Relaxed point defects in Ba2AlBiO6 (Fm-3m)

Each is one defect in a periodic cell, named by the atoms that it adds and removes. Nearby atoms may have rearranged, and its site needn't be the most stable one. Unless it was free, the lattice is the bulk crystal's, which may come from another functional.

One O vacancy (Al6Ba12Bi6O35), relaxed in r2SCAN:
59
Lattice="-8.1278 -4.0639 4.0639 0 -8.1278 8.1278 -4.0639 4.0639 8.1278" pbc="T T T"
Ba -2.066 -2.058 2.058
O -2.054 0.035 4.012
Bi -4.099 -4.065 4.065
O -1.987 -4.063 4.063
Al -0.017 -4.059 4.059
O -4.04 -1.826 4.064
Al -4.043 0.013 4.055
O -7.962 -4.064 5.931
O -4.015 0.046 6.029
Ba -6.05 -6.135 6.135
Ba -2.065 -6.068 6.068
Ba -6.026 -1.979 6.144
Ba -2.039 -2.039 6.089
O -4.03 -4.064 6.299
O -6.203 -8.129 8.129
Bi -4.091 -8.127 8.127
O -1.985 -8.13 8.13
Al -0.212 -8.127 8.127
O -8.136 -6.179 8.107
O -4.053 -6.039 8.145
Bi -8.089 -4.073 8.094
O -6.006 -4.074 8.148
Al -4.061 -4.056 8.143
O -8.079 -1.965 8.082
Al -8.107 0.009 8.115
Bi -4.025 0.034 8.137
O -6.118 0.052 8.093
O -3.898 2.197 8.128
O -2.054 -4.107 8.155
O -4.043 -2.085 8.157
O -8.104 0 9.954
Ba -6.062 -10.118 10.118
O -8.136 -8.133 10.08
O -4.049 -4.07 10.077
Ba -10.09 -2.08 10.107
O -4.059 -8.109 10.217
Ba -6.092 -6.082 10.166
Ba -2.026 -6.078 10.166
O -8.107 -4.093 10.213
Ba -6.103 -2.025 10.167
O -4.073 0.021 10.243
O -7.972 -10.311 12.191
Bi -8.101 -8.14 12.191
O -6.017 -8.092 12.193
O -4.026 -6.181 12.19
O -8.113 -6.013 12.197
O -10.07 -4.085 12.202
Al -8.125 -4.079 12.184
O -6.118 -4.092 12.235
Bi -4.037 -4.064 12.204
O -8.094 -2.235 12.192
O -4.072 -1.952 12.197
Ba -10.156 -6.102 14.21
Ba -6.09 -6.102 14.206
O -8.117 -4.081 14.167
O -8.09 -8.126 14.308
O -3.908 -4.063 14.375
O -10.081 -8.129 16.219
O -8.123 -6.154 16.237
